Relaxed structures from a DFT study of the coincidence interface of RhAl(110) with O-terminated α-quartz SiO2(0001)

They can include metastable forms and reference structures, such as a clean host or a free molecule. Learned potentials proposed many of the starting structures, and made any amorphous part.

A slab (Al40O72Rh40Si30), relaxed in r2SCAN with the first 18 atoms held:
182
Lattice="0 8.4245 0 -14.8926 0 0 0 0 30.2454" pbc="T T F"
Si -10.457 2.583 23.079
Si -5.493 2.583 23.079
Si -0.529 2.583 23.079
Si -12.94 6.795 23.079
Si -7.975 6.795 23.079
Si -3.011 6.795 23.079
O -11.931 2.348 23.718
O -6.967 2.348 23.718
O -2.003 2.348 23.718
O -14.413 6.56 23.718
O -9.449 6.56 23.718
O -4.485 6.56 23.718
O -14.413 3.079 24.245
O -9.449 3.079 24.245
O -4.485 3.079 24.245
O -11.931 7.292 24.245
O -6.967 7.292 24.245
O -2.003 7.292 24.245
Al -13.243 3.028 6.838
Al -4.348 3.032 6.832
Al -1.36 3.027 6.82
Al -13.254 7.241 6.83
Al -4.358 7.241 6.829
Al -1.348 7.242 6.82
Al -10.281 3.03 6.856
Al -7.333 3.03 6.854
Al -10.281 7.241 6.86
Al -7.325 7.245 6.853
Rh -14.752 0.929 6.966
Rh -11.765 0.923 6.998
Rh -8.8 0.924 7.027
Rh -5.836 0.935 6.997
Rh -2.856 0.919 6.971
Rh -14.751 5.131 6.974
Rh -11.772 5.139 7
Rh -8.805 5.142 7.018
Rh -5.837 5.135 6.999
Rh -2.848 5.141 6.966
Al -13.272 0.914 8.992
Al -10.28 0.919 9.033
Al -7.316 0.916 9.03
Al -4.335 0.918 9.015
Al -1.355 0.915 8.964
Rh -14.753 3.032 8.999
Rh -11.772 3.019 9.031
Rh -5.832 3.014 9.041
Rh -2.848 3.028 8.98
Al -13.265 5.127 9.001
Al -10.305 5.125 9.027
Al -7.308 5.132 9.027
Al -4.339 5.128 8.978
Al -1.35 5.127 8.998
Rh -14.75 7.228 8.986
Rh -11.781 7.244 9.034
Rh -2.848 7.233 8.997
Rh -5.834 7.254 9.015
Rh -8.806 3.036 9.052
Rh -8.803 7.227 9.071
Rh -14.762 0.886 11.035
Al -1.336 3.024 11.042
Al -1.364 7.231 11.028
Rh -11.78 0.939 11.101
Rh -8.806 0.934 11.127
Rh -2.825 0.955 11.07
Al -13.295 3.022 11.083
Al -7.306 3.005 11.124
Al -4.343 3.014 11.073
Rh -11.786 5.103 11.098
Rh -8.812 5.092 11.136
Rh -2.86 5.08 11.065
Rh -14.74 5.159 11.124
Rh -5.813 5.166 11.076
Al -13.269 7.222 11.112
Al -10.316 7.225 11.117
Al -4.326 7.232 11.054
Rh -5.834 0.867 11.154
Al -10.28 3.018 11.186
Al -7.311 7.253 11.158
Rh -14.837 2.877 13.007
Rh -5.778 3.028 13.03
Rh -2.8 2.984 13.027
Rh -2.842 7.191 12.954
Rh -14.838 7.267 13.046
Rh -11.879 3.006 13.093
Al -7.314 5.265 13.12
Rh -5.71 7.133 13.131
Rh -11.835 7.154 13.062
Rh -8.848 7.217 13.082
Al -13.271 0.867 13.229
Al -10.371 1.019 13.219
Al -4.245 0.98 13.219
Rh -8.69 2.939 13.206
Al -1.396 5.141 13.207
Al -10.255 5.073 13.298
Al -6.901 0.866 13.742
Al -4.137 5.092 13.745
Al -13.578 5.166 13.703
Al -1.443 0.868 13.796
O -9.975 0.046 14.648
O -7.334 4.297 14.596
O -5.28 0.288 14.697
O -2.619 4.454 14.672
O -3.019 1.206 14.772
O -12.612 4.181 14.81
O -0.311 5.247 14.767
O -13.137 1.229 14.944
O -7.949 1.51 15.005
O -10.459 5.547 14.98
O -5.231 5.67 15.031
O -0.464 8.341 14.95
Si -4.051 0.433 15.841
Si -8.936 0.489 15.839
Si -1.415 4.59 15.833
Si -6.32 4.72 15.819
Si -14.065 0.322 15.904
Si -11.431 4.616 15.881
O -0.74 3.243 16.347
O -13.18 7.475 16.346
O -3.219 7.578 16.308
O -7.999 7.701 16.331
O -10.564 3.356 16.364
O -5.482 3.465 16.373
O -7.182 5.364 16.997
O -2.08 5.4 17.024
O -9.743 1.062 17.089
O -4.674 1.164 17.097
O -12.18 5.259 17.142
O -14.689 1.016 17.208
Si -7.794 6.729 17.632
Si -10.348 2.444 17.693
Si -0.425 2.404 17.738
Si -5.341 2.526 17.701
Si -12.814 6.64 17.704
Si -2.837 6.703 17.653
O -6.79 2.278 18.326
O -9.215 6.501 18.332
O -11.774 2.233 18.387
O -1.854 2.219 18.429
O -4.23 6.407 18.383
O -14.207 6.418 18.461
O -6.686 7.337 18.618
O -11.7 7.35 18.612
O -1.765 7.392 18.616
O -14.234 3.135 18.661
O -9.261 3.095 18.676
O -4.294 3.144 18.735
Si -7.85 2.85 19.445
Si -5.315 7.046 19.445
Si -10.307 7.072 19.415
Si -12.831 2.862 19.46
Si -2.893 2.861 19.515
Si -0.402 7.087 19.475
O -4.801 0.04 19.992
O -14.788 0.079 20.021
O -9.811 0.055 20.003
O -12.313 4.274 20.009
O -7.332 4.262 20.001
O -2.358 4.282 20.019
O -7.979 1.77 20.615
O -10.478 5.986 20.576
O -5.517 5.991 20.624
O -12.993 1.812 20.653
O -3.051 1.814 20.705
O -0.616 6.053 20.67
Si -13.906 0.633 21.284
Si -8.931 0.623 21.262
Si -3.977 0.619 21.289
Si -11.412 4.842 21.253
Si -6.457 4.832 21.265
Si -1.497 4.847 21.294
O -10.495 3.661 21.829
O -5.53 3.651 21.826
O -0.56 3.666 21.834
O -12.979 7.876 21.834
O -8.012 7.865 21.828
O -3.042 7.864 21.832
O -14.889 1.207 22.401
O -9.905 1.222 22.375
O -4.978 1.195 22.39
O -12.379 5.441 22.373
O -7.429 5.426 22.382
O -2.487 5.406 22.413

A slab (Al40O72Rh40Si30), relaxed in r2SCAN with the first 18 atoms held:
182
Lattice="0 8.4245 0 -14.8926 0 0 0 0 30.2454" pbc="T T F"
Si -10.457 2.583 23.079
Si -5.493 2.583 23.079
Si -0.529 2.583 23.079
Si -12.94 6.795 23.079
Si -7.975 6.795 23.079
Si -3.011 6.795 23.079
O -11.931 2.348 23.718
O -6.967 2.348 23.718
O -2.003 2.348 23.718
O -14.413 6.56 23.718
O -9.449 6.56 23.718
O -4.485 6.56 23.718
O -14.413 3.079 24.245
O -9.449 3.079 24.245
O -4.485 3.079 24.245
O -11.931 7.292 24.245
O -6.967 7.292 24.245
O -2.003 7.292 24.245
Al -13.479 2.989 6.835
Al -10.5 2.992 6.838
Al -4.554 2.992 6.848
Al -1.587 2.988 6.839
Al -13.491 7.2 6.825
Al -10.494 7.201 6.844
Al -4.564 7.202 6.845
Al -1.576 7.201 6.836
Al -7.527 2.992 6.853
Al -7.521 7.204 6.852
Rh -11.993 0.883 6.979
Rh -9.012 0.885 6.996
Rh -6.038 0.894 7.006
Rh -3.068 0.877 6.995
Rh -0.087 0.89 6.975
Rh -11.995 5.1 6.984
Rh -9.011 5.1 7.001
Rh -6.038 5.096 7.018
Rh -3.067 5.101 6.997
Rh -0.088 5.09 6.986
Al -13.492 0.876 8.991
Al -10.503 0.881 8.993
Al -7.533 0.878 9.006
Al -4.541 0.88 9.021
Al -1.573 0.875 8.983
Rh -11.992 2.981 9.01
Rh -9.02 2.995 9.031
Rh -3.067 2.995 9.015
Rh -0.084 2.99 9.018
Al -13.485 5.087 8.991
Al -10.518 5.089 9.002
Al -7.52 5.096 9.025
Al -4.552 5.089 9.016
Al -1.57 5.087 9.025
Rh -12.001 7.205 9.014
Rh -9.013 7.197 9.038
Rh -6.041 7.212 9.04
Rh -3.066 7.185 9.039
Rh -0.08 7.19 8.995
Rh -6.038 2.979 9.061
Rh -6.054 0.837 11.135
Rh -0.086 0.839 11.051
Rh -11.982 0.906 11.089
Rh -9.019 0.881 11.098
Rh -3.05 0.914 11.078
Al -13.501 2.982 11.076
Al -10.503 2.986 11.141
Al -7.537 2.983 11.105
Al -4.558 2.987 11.135
Al -1.561 2.978 11.079
Rh -3.08 5.027 11.139
Rh -12.002 5.062 11.079
Rh -9.022 5.091 11.096
Rh -6.034 5.124 11.123
Rh -0.057 5.125 11.124
Al -13.478 7.188 11.094
Al -10.538 7.189 11.079
Al -4.543 7.184 11.113
Al -1.576 7.189 11.065
Al -7.517 7.2 11.16
Rh -0.126 2.85 13.006
Rh -12.043 7.109 13.037
Rh -3.019 7.21 13.001
Al -4.533 0.969 13.138
Rh -3.008 2.896 13.117
Rh -12.073 2.969 13.086
Rh -8.988 2.956 13.102
Rh -6.07 2.98 13.071
Rh -9.097 7.172 13.054
Rh -0.108 7.217 13.065
Al -13.475 0.841 13.2
Al -1.552 5.119 13.209
Al -7.578 5.244 13.172
Rh -5.923 7.144 13.216
Al -7.474 0.817 13.329
Al -10.577 0.95 13.262
Al -10.485 5.04 13.278
Al -13.692 5.104 13.696
Al -4.248 5.052 13.702
Al -1.54 0.84 13.889
O -7.305 4.23 14.597
O -10.094 0.007 14.69
O -5.046 0.228 14.674
O -2.688 4.475 14.67
O -0.399 5.279 14.734
O -12.739 4.135 14.838
O -13.111 1.165 14.896
O -7.987 1.404 14.919
O -0.441 8.317 14.941
O -2.84 1.433 14.99
O -10.603 5.524 14.965
O -5.298 5.711 14.977
Si -8.968 0.448 15.813
Si -3.926 0.517 15.845
Si -1.472 4.606 15.832
Si -6.322 4.723 15.818
Si -14.046 0.306 15.9
Si -11.533 4.574 15.886
O -10.629 3.33 16.343
O -0.73 3.292 16.339
O -8.067 7.639 16.317
O -3.103 7.65 16.33
O -5.425 3.515 16.378
O -13.181 7.461 16.369
O -7.2 5.342 16.994
O -2.111 5.408 17.037
O -9.723 1.067 17.079
O -4.664 1.176 17.092
O -14.68 1.045 17.17
O -12.247 5.214 17.167
Si -7.822 6.706 17.629
Si -10.348 2.437 17.677
Si -0.418 2.429 17.716
Si -5.317 2.538 17.688
Si -12.836 6.615 17.725
Si -2.835 6.736 17.66
O -6.777 2.307 18.299
O -4.255 6.449 18.341
O -11.759 2.216 18.404
O -1.841 2.234 18.417
O -9.229 6.464 18.352
O -14.233 6.413 18.478
O -9.255 3.113 18.639
O -11.711 7.316 18.625
O -6.717 7.334 18.609
O -14.22 3.134 18.65
O -4.286 3.154 18.743
O -1.783 7.379 18.675
Si -7.849 2.855 19.416
Si -10.314 7.055 19.426
Si -5.336 7.055 19.424
Si -12.824 2.859 19.459
Si -2.883 2.863 19.51
Si -0.41 7.086 19.506
O -9.821 0.044 20.001
O -4.824 0.041 19.995
O -14.782 0.082 20.029
O -12.31 4.273 20.009
O -7.344 4.26 20.002
O -2.346 4.281 20.027
O -7.988 1.762 20.577
O -10.481 5.989 20.606
O -5.518 5.984 20.595
O -12.995 1.822 20.662
O -3.043 1.801 20.689
O -0.603 6.058 20.71
Si -8.932 0.623 21.248
Si -13.901 0.637 21.29
Si -3.981 0.616 21.279
Si -11.419 4.84 21.26
Si -6.457 4.833 21.254
Si -1.496 4.846 21.305
O -10.499 3.662 21.834
O -5.533 3.654 21.827
O -0.557 3.663 21.838
O -12.972 7.879 21.838
O -8.014 7.871 21.831
O -3.049 7.859 21.828
O -14.885 1.204 22.411
O -9.899 1.229 22.367
O -4.97 1.2 22.388
O -12.391 5.434 22.38
O -7.422 5.434 22.376
O -2.49 5.4 22.423

A slab (Al41O72Rh41Si30), relaxed in r2SCAN with the first 18 atoms held:
184
Lattice="0 8.4245 0 -14.8926 0 0 0 0 30.2454" pbc="T T F"
Si -10.457 2.583 23.079
Si -5.493 2.583 23.079
Si -0.529 2.583 23.079
Si -12.94 6.795 23.079
Si -7.975 6.795 23.079
Si -3.011 6.795 23.079
O -11.931 2.348 23.718
O -6.967 2.348 23.718
O -2.003 2.348 23.718
O -14.413 6.56 23.718
O -9.449 6.56 23.718
O -4.485 6.56 23.718
O -14.413 3.079 24.245
O -9.449 3.079 24.245
O -4.485 3.079 24.245
O -11.931 7.292 24.245
O -6.967 7.292 24.245
O -2.003 7.292 24.245
Al -13.193 3.371 6.578
Al -10.225 3.376 6.577
Al -7.25 3.374 6.593
Al -4.283 3.369 6.579
Al -1.305 3.368 6.572
Al -13.195 7.584 6.567
Al -10.222 7.586 6.588
Al -7.259 7.585 6.581
Al -4.287 7.58 6.595
Al -1.295 7.577 6.586
Rh -14.694 1.264 6.712
Rh -11.705 1.272 6.724
Rh -8.736 1.273 6.741
Rh -5.771 1.27 6.736
Rh -2.792 1.253 6.717
Rh -14.696 5.474 6.719
Rh -11.711 5.483 6.729
Rh -8.739 5.487 6.735
Rh -5.768 5.477 6.743
Rh -2.792 5.477 6.727
Al -13.195 1.261 8.728
Al -4.289 1.256 8.746
Al -1.291 1.252 8.721
Rh -14.698 3.369 8.741
Rh -2.791 3.352 8.739
Al -13.199 5.47 8.741
Al -1.298 5.466 8.739
Rh -14.684 7.574 8.736
Al -10.222 1.26 8.758
Al -7.252 1.262 8.763
Rh -11.707 3.373 8.758
Rh -8.745 3.379 8.765
Rh -5.762 3.37 8.786
Al -10.227 5.477 8.752
Al -7.255 5.473 8.766
Al -4.28 5.464 8.752
Rh -11.718 7.583 8.755
Rh -8.735 7.584 8.775
Rh -5.783 7.577 8.761
Rh -2.791 7.572 8.765
Rh -14.67 1.246 10.805
Rh -2.78 1.249 10.817
Rh -11.706 1.274 10.828
Al -1.298 3.338 10.81
Al -13.209 3.372 10.805
Al -7.275 3.364 10.825
Rh -2.796 5.442 10.809
Rh -14.688 5.484 10.815
Rh -11.714 5.463 10.846
Rh -8.739 5.493 10.849
Al -10.248 7.582 10.827
Al -4.349 7.565 10.809
Al -1.242 7.589 10.805
Rh -5.767 1.247 10.853
Rh -8.738 1.259 10.851
Al -10.218 3.371 10.872
Al -4.259 3.359 10.865
Rh -5.77 5.473 10.881
Al -13.2 7.573 10.851
Al -7.246 7.596 10.902
Rh -14.732 3.384 12.74
Rh -2.787 7.465 12.712
Rh -11.771 3.282 12.789
Rh -8.706 3.316 12.804
Rh -5.752 3.268 12.819
Rh -11.736 7.537 12.79
Rh -8.811 7.531 12.805
Rh -2.742 3.422 12.865
Rh -14.707 7.461 12.857
Rh -5.731 7.59 12.932
Al -7.282 5.573 13.026
Al -13.273 1.234 13.077
Al -4.125 1.194 13.07
Rh -1.329 1.199 13.055
Al -10.258 1.32 13.08
Al -1.276 5.435 13.113
Al -10.201 5.442 13.162
Al -13.205 5.456 13.151
Al -4.309 5.501 13.267
Al -7.208 1.236 13.355
O -9.855 0.286 14.481
O -12.622 4.46 14.529
O -7.191 4.603 14.525
O -13.282 1.451 14.805
O -4.132 1.338 14.928
O -10.39 5.644 14.892
Al -1.87 7.429 14.93
Al -4.258 3.157 15.033
O -4.728 5.015 15.044
O -1.338 5.683 14.997
O -7.649 1.449 15.053
O -5.554 7.544 15.111
O -0.321 8.182 15.076
O -2.558 3.388 15.284
Si -8.827 0.569 15.75
Si -11.478 4.759 15.697
Si -6.208 4.756 15.795
Si -4.594 0.086 15.892
Si -13.995 0.511 15.889
Si -1.688 4.494 16.073
O -10.721 3.45 16.26
O -8.177 7.634 16.321
O -3.101 7.684 16.304
O -5.573 3.259 16.355
O -12.944 7.859 16.446
O -0.374 3.805 16.649
O -9.684 1.223 16.944
O -12.253 5.421 16.936
O -6.951 5.446 17.017
O -14.717 1.27 17.099
O -5.062 0.839 17.235
O -2.559 5.244 17.204
Si -10.408 2.534 17.568
Si -7.841 6.72 17.607
Si -12.776 6.771 17.645
Si -2.95 6.707 17.749
Si -5.507 2.303 17.774
Si -0.341 2.625 17.789
O -11.807 2.235 18.31
O -6.972 2.306 18.343
O -1.854 2.398 18.3
O -9.231 6.349 18.322
O -14.224 6.537 18.316
O -4.417 6.666 18.327
O -9.382 3.198 18.627
O -1.79 7.362 18.606
O -4.364 2.972 18.662
O -11.684 7.269 18.697
O -6.87 7.418 18.685
O -14.235 3.101 18.924
Si -2.929 2.839 19.45
Si -10.262 6.999 19.429
Si -0.384 7.082 19.433
Si -12.75 2.823 19.512
Si -8.016 2.913 19.458
Si -5.49 7.144 19.486
O -9.752 -0.001 19.963
O -14.789 0.063 20.024
O -12.209 4.241 20.022
O -7.422 4.296 20.007
O -2.5 4.261 20.049
O -4.967 0.104 20.085
O -0.614 5.965 20.548
O -3.017 1.72 20.582
O -8.106 1.839 20.632
O -5.568 5.98 20.572
O -12.86 1.732 20.675
O -10.407 5.983 20.653
Si -13.878 0.622 21.276
Si -8.967 0.613 21.263
Si -3.977 0.616 21.288
Si -11.367 4.844 21.287
Si -6.494 4.822 21.252
Si -1.53 4.822 21.258
O -5.565 3.632 21.796
O -0.598 3.644 21.811
O -10.444 3.665 21.85
O -12.988 7.836 21.817
O -3.061 7.833 21.796
O -8.003 7.893 21.844
O -14.856 1.225 22.382
O -9.964 1.192 22.371
O -4.898 1.221 22.432
O -12.367 5.43 22.386
O -7.429 5.428 22.389
O -2.459 5.424 22.402

A slab (Al41O72Rh41Si30), relaxed in r2SCAN with the first 18 atoms held:
184
Lattice="0 8.4245 0 -14.8926 0 0 0 0 30.2454" pbc="T T F"
Si -10.457 2.583 23.079
Si -5.493 2.583 23.079
Si -0.529 2.583 23.079
Si -12.94 6.795 23.079
Si -7.975 6.795 23.079
Si -3.011 6.795 23.079
O -11.931 2.348 23.718
O -6.967 2.348 23.718
O -2.003 2.348 23.718
O -14.413 6.56 23.718
O -9.449 6.56 23.718
O -4.485 6.56 23.718
O -14.413 3.079 24.245
O -9.449 3.079 24.245
O -4.485 3.079 24.245
O -11.931 7.292 24.245
O -6.967 7.292 24.245
O -2.003 7.292 24.245
Al -13.089 3.29 6.574
Al -10.13 3.293 6.574
Al -7.16 3.29 6.587
Al -4.186 3.287 6.567
Al -1.204 3.287 6.562
Al -13.092 7.503 6.558
Al -10.127 7.504 6.578
Al -7.172 7.502 6.565
Al -4.189 7.497 6.57
Al -1.191 7.496 6.563
Rh -14.593 1.185 6.7
Rh -11.606 1.191 6.721
Rh -8.641 1.189 6.74
Rh -5.677 1.191 6.72
Rh -2.694 1.171 6.696
Rh -14.594 5.392 6.707
Rh -11.613 5.401 6.725
Rh -8.646 5.402 6.726
Rh -5.675 5.394 6.72
Rh -2.692 5.394 6.704
Al -13.099 1.182 8.721
Al -4.193 1.175 8.727
Al -1.191 1.175 8.702
Rh -14.598 3.29 8.733
Rh -2.694 3.27 8.723
Al -13.099 5.39 8.736
Al -10.133 5.391 8.748
Al -4.18 5.377 8.725
Al -1.2 5.384 8.718
Rh -14.584 7.495 8.721
Rh -5.69 7.483 8.732
Rh -2.69 7.493 8.734
Al -10.124 1.179 8.755
Al -7.153 1.177 8.753
Rh -11.607 3.292 8.76
Rh -8.65 3.301 8.76
Rh -5.665 3.293 8.771
Al -7.159 5.384 8.752
Rh -11.618 7.503 8.752
Rh -8.641 7.488 8.768
Al -4.241 7.48 10.748
Rh -14.577 1.172 10.797
Rh -11.617 1.196 10.822
Rh -8.655 1.18 10.818
Rh -5.655 1.168 10.812
Rh -2.67 1.175 10.797
Al -13.113 3.294 10.803
Al -7.175 3.259 10.827
Al -1.204 3.258 10.802
Rh -14.592 5.403 10.801
Rh -11.61 5.385 10.845
Rh -2.699 5.36 10.776
Al -13.096 7.494 10.839
Al -10.139 7.501 10.831
Al -1.148 7.509 10.777
Al -10.108 3.284 10.897
Al -4.168 3.271 10.875
Rh -8.642 5.386 10.863
Rh -5.671 5.361 10.871
Al -7.155 7.522 10.871
Rh -14.645 3.329 12.736
Rh -2.709 7.385 12.675
Rh -11.678 3.212 12.79
Rh -14.61 7.41 12.818
Rh -11.624 7.462 12.787
Rh -8.675 7.478 12.816
Rh -5.604 7.474 12.836
Rh -5.686 3.07 12.878
Rh -8.546 3.155 12.851
Rh -2.639 3.404 12.867
Al -10.168 1.246 13.033
Al -7.171 5.508 12.973
Rh -1.231 1.129 13.056
Al -13.171 1.165 13.071
Al -3.927 1.151 13.078
Al -10.071 5.35 13.149
Al -13.114 5.402 13.119
Al -1.17 5.401 13.126
Al -4.244 5.406 13.213
Al -6.771 0.932 13.943
O -9.862 0.233 14.471
O -12.553 4.416 14.508
O -7.152 4.486 14.455
O -13.262 1.443 14.792
O -10.302 5.569 14.876
Al -1.865 7.419 14.897
O -3.868 1.375 14.98
Al -4.181 3.185 15.002
O -4.74 5.075 15.046
O -1.223 5.725 15.025
O -5.714 8.067 15.009
O -0.402 8.315 15.083
O -7.794 1.533 15.223
O -2.489 3.473 15.242
Si -11.426 4.727 15.682
Si -8.947 0.542 15.807
Si -6.207 4.693 15.752
Si -4.507 0.2 15.906
Si -14.008 0.539 15.883
Si -1.614 4.53 16.077
O -5.522 3.239 16.334
O -10.71 3.412 16.28
O -8.218 7.621 16.321
O -3.171 7.611 16.257
O -12.999 7.827 16.403
O -0.326 3.816 16.675
O -12.212 5.427 16.895
O -6.965 5.437 16.933
O -9.85 1.119 16.998
O -14.654 1.3 17.134
O -2.529 5.236 17.201
O -4.976 0.876 17.277
Si -10.463 2.497 17.6
Si -7.849 6.691 17.588
Si -12.77 6.761 17.61
Si -2.947 6.684 17.748
Si -5.479 2.333 17.791
Si -0.335 2.634 17.814
O -11.872 2.261 18.334
O -6.957 2.322 18.323
O -1.868 2.402 18.273
O -9.221 6.317 18.331
O -14.204 6.514 18.313
O -4.4 6.638 18.349
O -9.391 3.134 18.628
O -6.849 7.389 18.636
O -1.769 7.376 18.552
O -4.364 3.029 18.685
O -11.669 7.275 18.65
O -14.289 3.115 18.997
Si -2.92 2.845 19.449
Si -10.266 6.995 19.415
Si -0.372 7.084 19.41
Si -8.015 2.893 19.453
Si -5.492 7.13 19.485
Si -12.791 2.842 19.553
O -14.778 0.064 20.005
O -12.231 4.257 20.04
O -7.439 4.283 20.002
O -9.747 8.417 19.951
O -4.981 0.095 20.081
O -2.478 4.257 20.053
O -0.624 5.979 20.531
O -3.019 1.703 20.555
O -8.08 1.811 20.618
O -10.425 5.991 20.645
O -5.591 5.972 20.57
O -12.87 1.743 20.709
Si -13.889 0.617 21.28
Si -8.964 0.604 21.256
Si -3.981 0.61 21.28
Si -11.369 4.849 21.296
Si -6.513 4.812 21.252
Si -1.516 4.828 21.262
O -5.575 3.628 21.791
O -10.442 3.667 21.847
O -0.581 3.655 21.817
O -12.996 7.83 21.811
O -3.067 7.828 21.789
O -8.003 7.883 21.836
O -14.88 1.216 22.374
O -9.959 1.198 22.356
O -4.894 1.227 22.421
O -12.363 5.428 22.401
O -7.444 5.421 22.388
O -2.451 5.428 22.399

A slab (Al41O72Rh41Si30), relaxed in r2SCAN with the first 18 atoms held:
184
Lattice="0 8.4245 0 -14.8926 0 0 0 0 30.2454" pbc="T T F"
Si -11.881 1.629 23.079
Si -6.917 1.629 23.079
Si -1.953 1.629 23.079
Si -14.364 5.841 23.079
Si -9.399 5.841 23.079
Si -4.435 5.841 23.079
O -10.408 1.864 23.718
O -5.444 1.864 23.718
O -0.479 1.864 23.718
O -12.89 6.077 23.718
O -7.926 6.077 23.718
O -2.961 6.077 23.718
O -12.89 1.133 24.245
O -7.926 1.133 24.245
O -2.961 1.133 24.245
O -10.408 5.345 24.245
O -5.444 5.345 24.245
O -0.479 5.345 24.245
Al -13.617 0.826 6.589
Al -10.633 0.82 6.588
Al -7.655 0.817 6.565
Al -4.685 0.817 6.575
Al -1.709 0.821 6.557
Al -13.61 5.035 6.572
Al -10.638 5.033 6.567
Al -7.666 5.026 6.582
Al -4.679 5.03 6.578
Al -1.708 5.033 6.578
Rh -12.125 2.926 6.728
Rh -9.153 2.922 6.728
Rh -6.171 2.921 6.718
Rh -3.193 2.925 6.725
Rh -0.214 2.929 6.723
Rh -9.144 7.129 6.718
Rh -6.175 7.13 6.726
Rh -3.201 7.131 6.723
Rh -0.216 7.14 6.714
Rh -12.123 7.151 6.716
Rh -6.183 0.817 8.744
Rh -3.185 0.82 8.743
Rh -0.226 0.834 8.744
Al -13.614 2.938 8.745
Al -7.669 2.929 8.738
Al -4.681 2.926 8.735
Al -1.709 2.937 8.745
Rh -12.121 5.042 8.741
Al -13.62 7.147 8.716
Al -10.618 7.142 8.723
Al -7.66 7.137 8.744
Al -4.692 7.142 8.749
Al -1.714 7.144 8.723
Rh -12.119 0.829 8.776
Rh -9.136 0.82 8.753
Al -10.632 2.934 8.751
Rh -9.155 5.031 8.774
Rh -6.164 5.025 8.753
Rh -3.2 5.036 8.766
Rh -0.215 5.036 8.756
Al -13.662 0.848 10.796
Al -10.57 0.834 10.819
Al -4.669 0.831 10.783
Rh -6.184 2.894 10.813
Rh -3.191 2.931 10.847
Rh -0.225 2.927 10.847
Rh -12.113 2.961 10.829
Al -13.612 5.038 10.819
Al -7.647 5.037 10.797
Al -1.696 5.048 10.816
Rh -12.11 7.133 10.783
Rh -6.186 7.147 10.835
Rh -3.199 7.146 10.828
Rh -9.155 7.151 10.842
Rh -0.225 7.171 10.801
Al -7.669 0.801 10.88
Al -1.709 0.829 10.861
Rh -9.14 2.923 10.877
Al -10.65 5.032 10.878
Al -4.686 5.007 10.863
Rh -12.151 0.857 12.725
Rh -6.076 0.837 12.774
Rh -3.224 0.871 12.787
Rh -9.141 5.129 12.818
Rh -6.209 5.101 12.765
Rh -3.134 5.148 12.788
Rh -0.192 5.101 12.767
Rh -9.161 0.831 12.923
Rh -0.202 0.881 12.868
Rh -12.177 5.053 12.905
Al -13.593 7.196 12.854
Al -7.528 2.838 13.038
Al -1.727 2.928 13.117
Al -13.639 2.969 13.084
Al -4.67 7.068 13.063
Al -10.666 7.215 13.061
Al -1.728 7.194 13.125
Al -10.598 2.887 13.245
Rh -4.757 2.978 13.244
Al -7.678 7.168 13.346
O -7.717 3.821 14.515
O -2.336 3.917 14.491
O -5.038 8.124 14.46
Al -13.032 1.03 14.945
O -1.617 6.989 14.852
O -10.76 7.097 14.924
O -13.587 2.768 14.979
O -10.177 3.409 15.021
Al -10.616 5.279 15.017
O -7.247 6.976 15.05
O -14.561 0.247 15.117
O -9.333 0.889 15.102
O -4.474 2.581 15.122
O -12.323 5.033 15.243
Si -3.395 3.629 15.743
Si -6.063 7.851 15.74
Si -8.698 3.654 15.784
Si -0.901 7.942 15.921
Si -10.299 8.351 15.885
Si -13.212 3.951 16.051
O -11.784 0.761 16.309
O -6.714 0.778 16.323
O -4.179 4.944 16.251
O -9.325 5.156 16.35
O -1.946 0.609 16.461
O -14.513 4.671 16.618
O -5.194 7.189 16.92
O -7.947 2.968 17.003
O -2.534 3.077 16.98
O -0.196 7.185 17.145
O -12.353 3.192 17.186
O -9.826 7.591 17.224
Si -7.05 1.701 17.602
Si -4.482 5.877 17.554
Si -11.933 1.741 17.749
Si -2.084 1.688 17.67
Si -14.555 5.818 17.794
Si -9.386 6.125 17.764
O -10.463 1.796 18.318
O -0.633 1.883 18.34
O -5.665 2.08 18.321
O -13.038 6.033 18.301
O -7.922 6.12 18.337
O -3.082 6.173 18.296
O -13.07 1.074 18.629
O -5.513 5.226 18.617
O -8.021 1.009 18.684
O -3.2 1.201 18.702
O -10.53 5.46 18.654
O -0.653 5.304 18.92
Si -4.629 1.439 19.429
Si -11.962 5.589 19.448
Si -14.478 1.337 19.455
Si -9.402 1.291 19.48
Si -6.876 5.515 19.451
Si -2.139 5.594 19.503
O -5.127 0.008 19.96
O -7.47 4.135 20.006
O -12.389 4.164 20.046
O -2.684 4.183 20.025
O -0.078 8.355 20.038
O -9.941 8.333 20.072
O -9.32 2.446 20.576
O -14.263 2.452 20.573
O -6.779 6.594 20.619
O -11.875 6.704 20.583
O -4.497 2.45 20.659
O -2.025 6.697 20.656
Si -13.351 3.607 21.264
Si -8.394 3.605 21.252
Si -3.528 3.582 21.29
Si -10.915 7.812 21.284
Si -5.918 7.816 21.257
Si -1.012 7.802 21.275
O -6.884 0.534 21.841
O -11.834 0.59 21.798
O -1.903 0.589 21.813
O -14.287 4.784 21.809
O -9.326 4.792 21.797
O -4.45 4.763 21.85
O -12.418 3.009 22.407
O -7.459 2.998 22.389
O -2.528 2.994 22.387
O -9.988 7.204 22.421
O -4.927 7.233 22.369
O -0.046 7.198 22.389
